Relaxed structures: Pm-3m BaNbO3(100) on Pm-3m NbIr3(100)

1 cell of BaNbO3(100) on 1 of NbIr3(100), with [001] along [010]; the film is strained by −4.9% and −4.9% in the plane and +3.6% along its normal. The learned potential PET-MAD placed the film on the substrate, for up to three pairs of terminations. DFT then relaxed up to 6 Å on each side of the interface, with the rest of the substrate held and the rest of the film rigid, and the same atoms of each slab alone.

The interface (3 Ba, 9 Ir, 6 Nb and 9 O atoms), relaxed in r2SCAN+rVV10:
27
Lattice="3.8878 0 0 0 3.8878 0 0 0 38.4" pbc="T T F"
Ir 0.003 1.945 7.455
Ir 1.948 3.885 7.455
Nb 0.002 0.001 9.219
Ir 1.943 1.942 9.278
Ir 3.887 1.942 11.256
Ir 1.943 3.887 11.257
Nb 0 3.887 13.127
Ir 1.944 1.943 13.185
Ir 1.944 0 15.161
Ir 0 1.944 15.161
Nb 0 0 17.013
Ir 1.944 1.944 17.046
Nb 1.945 1.945 19.44
O 1.946 0.002 20.047
O 0.001 1.946 20.047
Ba 0.002 0.002 21.92
O 1.946 1.946 22.581
Nb 1.946 1.946 24.447
O 1.946 0.002 24.674
O 0.002 1.945 24.673
Ba 0.001 0.001 26.705
O 1.946 1.947 26.718
O 1.947 0.001 28.85
O 0.003 1.946 28.85
Nb 1.948 1.946 28.84
O 1.945 1.944 30.927
Ba 0.007 0.002 30.952

The strained slab of Pm-3m BaNbO3(100) alone (3 Ba, 3 Nb and 9 O atoms), relaxed in r2SCAN+rVV10:
15
Lattice="3.8878 0 0 0 3.8878 0 0 0 24" pbc="T T F"
O 1.948 0.003 6.71
O 0.004 1.947 6.711
Nb 1.948 1.947 6.834
Ba 0.004 0.003 8.83
O 1.948 1.947 8.814
O 1.948 0.003 10.932
O 0.004 1.947 10.932
Nb 1.948 1.947 10.935
Ba 0.003 0.002 13.041
O 1.948 1.948 13.055
O 1.949 0.003 15.186
O 0.006 1.947 15.186
Nb 1.95 1.947 15.177
Ba 0.009 0.003 17.288
O 1.947 1.945 17.264

The interface (3 Ba, 9 Ir, 6 Nb and 9 O atoms), relaxed in r2SCAN+rVV10:
27
Lattice="3.8878 0 0 0 3.8878 0 0 0 38.4" pbc="T T F"
Ir 1.947 1.939 7.472
Nb 0.006 3.886 7.453
Ir 0.002 1.939 9.339
Ir 1.946 3.886 9.339
Ir 1.944 1.942 11.302
Nb 0.002 0 11.35
Ir 0.001 1.943 13.216
Ir 1.945 3.887 13.224
Ir 1.946 1.943 15.192
Nb 0.002 3.887 15.272
Ir 0.002 1.943 17.064
Ir 1.946 3.887 17.054
Nb 0.01 1.944 19.45
O 1.956 1.943 20.103
O 0.012 3.887 20.059
Ba 1.956 3.887 21.902
O 0.012 1.943 22.643
Nb 0.012 1.943 24.494
O 1.956 1.943 24.747
O 0.012 3.887 24.745
O 0.013 1.945 26.79
Ba 1.956 3.886 26.777
Nb 0.014 1.943 28.912
O 1.958 1.943 28.921
O 0.014 3.886 28.922
O 0.012 1.941 30.999
Ba 1.961 3.887 31.024
